Relaxed surfaces of KBeAs (P63/mmc)

Miller indices refer to the conventional cell with roughly a = 3.9 Å, c = 10.4 Å. A slab's termination, or an adsorbate's site, needn't be the most stable one. Unless it was free, the lattice is the bulk crystal's, which may come from another functional.

A (0001) slab (8 As, 8 Be and 8 K atoms), relaxed in r2SCAN+rVV10:
24
Lattice="3.8686 0 0 0 6.7006 0 0 0 36.2434" pbc="T T F"
K 0 6.599 8.045
As 1.934 1.123 10.29
Be 0 2.266 10.27
As 0 4.463 10.432
Be 1.934 5.558 10.401
K 0 0.026 12.931
K 1.934 3.325 12.941
Be 1.934 1.116 15.538
As 0 2.234 15.541
Be 0 4.469 15.527
As 1.934 5.585 15.528
K 1.934 3.354 18.121
K 0 6.697 18.122
As 1.934 1.117 20.702
Be 0 2.234 20.706
As 0 4.466 20.716
Be 1.934 5.582 20.717
K 0 0.025 23.303
K 1.934 3.325 23.312
Be 0 4.493 25.842
As 1.934 5.587 25.812
Be 1.934 1.084 25.973
As 0 2.227 25.953
K 1.934 3.452 28.198

A (0001) slab (4 As, 4 Be and 4 K atoms), relaxed in r2SCAN+rVV10 with the first 6 atoms held:
12
Lattice="3.8686 0 0 -1.9343 3.3503 0 0 0 33.658" pbc="T T F"
K 0 0 12.951
Be 1.934 1.117 15.536
As 0 2.234 15.536
K 0 0 18.122
As 1.934 1.117 20.707
Be 0 2.234 20.707
K 0 0 7.73
As 1.934 1.117 10.299
Be 0 2.234 10.315
K 0 0 23.353
As 0 2.234 25.882
Be 1.934 1.117 26.026

A (11-24) slab (14 As, 14 Be and 14 K atoms), relaxed in r2SCAN+rVV10:
42
Lattice="6.7006 0 0 0 12.9157 0 0 0 24.8529" pbc="T T F"
K 0.081 4.175 7.306
K 6.619 10.632 7.306
As 1.116 1.066 7.741
As 5.585 7.523 7.741
Be 5.935 0.54 8.361
Be 0.766 6.998 8.361
K 3.424 2.978 9.148
K 3.277 9.436 9.148
Be 4.641 6.227 9.267
Be 2.06 12.685 9.267
As 2.38 6.149 9.366
As 4.32 12.607 9.366
As 5.662 4.988 10.81
As 1.038 11.446 10.81
Be 1.192 4.998 10.854
Be 5.509 11.456 10.854
K 0.071 1.87 11.001
K 6.629 8.328 11.001
K 3.35 0.664 12.426
As 2.323 3.893 12.426
Be 4.537 3.893 12.426
K 3.35 7.122 12.426
Be 2.163 10.351 12.426
As 4.377 10.351 12.426
K 0.071 5.916 13.852
K 6.629 12.374 13.852
Be 1.192 2.788 13.998
As 5.662 2.798 14.043
Be 5.509 9.246 13.998
As 1.038 9.255 14.043
As 2.38 1.637 15.487
As 4.32 8.095 15.487
Be 4.641 1.559 15.586
Be 2.06 8.017 15.586
K 3.424 4.808 15.705
K 3.277 11.266 15.705
Be 0.766 0.788 16.492
Be 5.935 7.246 16.492
As 5.585 0.263 17.112
As 1.116 6.72 17.112
K 0.081 3.611 17.547
K 6.619 10.069 17.547

A (11-23) slab (28 As, 28 Be and 28 K atoms), relaxed in r2SCAN+rVV10:
84
Lattice="12.3227 0 0 -3.6435 12.8964 0 0 0 27.3682" pbc="T T F"
K 0.063 0.154 7.651
K 4.108 4.606 7.887
As 6.844 6.596 7.954
As 9.086 0.258 8.137
K 2.552 11.053 8.165
K 10.115 3.339 8.581
Be 7.044 4.76 8.808
K 8.644 9.077 8.844
Be 5.546 11.218 8.814
As 1.585 2.736 8.909
As -0.114 9.242 8.948
Be 0.644 4.407 9.647
Be -1.118 10.885 9.648
Be 7.777 0.887 9.821
Be 5.836 7.265 9.782
As 7.055 3.022 9.948
As 5.302 9.483 9.937
K 2.533 7.61 10.132
K 4.323 1.176 10.159
Be -0.888 8.037 10.649
Be 0.87 1.594 10.68
As -2.214 12.288 10.732
As -0.325 5.845 10.784
K 8.707 6.005 11.126
K 6.87 12.502 11.247
As 3.444 12.515 11.527
Be 5.855 3.921 11.59
As 5.264 6.062 11.571
Be 4.077 10.378 11.573
K 2.602 4.171 12.063
K 0.792 10.588 12.055
As -0.26 2.326 12.431
Be -0.907 4.449 12.431
As -2.119 8.751 12.361
Be -2.751 10.877 12.396
K 8.702 2.466 12.792
K 6.867 8.893 12.801
Be 5.887 0.44 13.228
As 5.289 2.584 13.266
Be 4.091 6.896 13.275
As 3.498 9.039 13.259
K 2.518 0.711 13.684
K 0.696 7.16 13.684
Be 11.471 0.982 14.14
As 10.216 5.28 14.109
Be 9.623 7.423 14.093
As 8.426 11.735 14.103
K 6.848 5.426 14.568
K 5.012 11.853 14.576
Be 2.3 9.87 14.937
As 1.652 11.993 14.938
Be 4.143 3.442 14.972
As 3.511 5.568 15.007
K 0.601 3.731 15.313
K -1.21 10.148 15.305
As 10.271 1.805 15.841
Be 9.638 3.941 15.795
As 8.451 8.257 15.797
Be 7.859 10.398 15.778
K 6.845 1.817 16.121
K 5.008 8.314 16.242
As 3.606 2.032 16.636
As 1.717 8.475 16.584
Be 2.28 6.282 16.72
Be 0.522 12.725 16.688
K 0.713 0.246 17.209
K -1.141 6.709 17.236
As 8.413 4.836 17.431
As 6.66 11.297 17.42
Be 9.581 0.536 17.547
Be 7.879 7.054 17.587
Be 2.51 3.434 17.721
Be 0.748 9.912 17.721
As 1.506 5.077 18.42
K 5.071 5.242 18.524
As -0.193 11.583 18.46
Be 8.169 3.101 18.554
Be 6.671 9.559 18.56
K 3.6 10.981 18.787
As 8.272 1.164 19.232
K 11.163 3.266 19.203
As 6.871 7.723 19.415
K -2.716 9.713 19.482
K 4.973 1.269 19.717

A (11-22) slab (12 As, 12 Be and 12 K atoms), relaxed in r2SCAN+rVV10:
36
Lattice="6.7006 0 0 0 11.0416 0 0 0 26.4301" pbc="T T F"
K 6.593 0.054 7.513
As 4.455 2.246 8.485
As 5.656 8.073 8.581
K 6.629 4.696 8.808
Be 2.59 2.053 9.287
K 3.287 10.094 9.317
Be 0.795 7.684 9.391
Be 5.383 1.65 10.402
Be 4.693 7.284 10.424
As 0.954 1.66 10.511
As 2.425 7.251 10.607
K 3.442 4.268 11.296
K 6.635 9.73 11.517
Be 2.152 1.015 12.317
As 4.365 1.043 12.281
As 5.713 6.577 12.267
Be 1.229 6.567 12.357
K 0.023 3.514 13.132
K 3.373 8.982 13.298
As 1.015 0.411 14.149
Be 5.502 0.439 14.113
Be 4.58 5.929 14.073
As 2.363 5.919 14.163
K 3.285 2.766 14.913
K 0.092 8.228 15.134
As 5.775 5.245 15.823
As 4.305 10.836 15.919
Be 1.342 5.212 16.006
Be 2.033 10.846 16.028
Be 4.146 4.813 17.039
K 6.637 2.402 17.113
Be 5.94 10.444 17.143
K 3.278 7.8 17.622
As 2.306 4.423 17.85
As 1.104 10.25 17.945
K 3.243 1.4 18.917
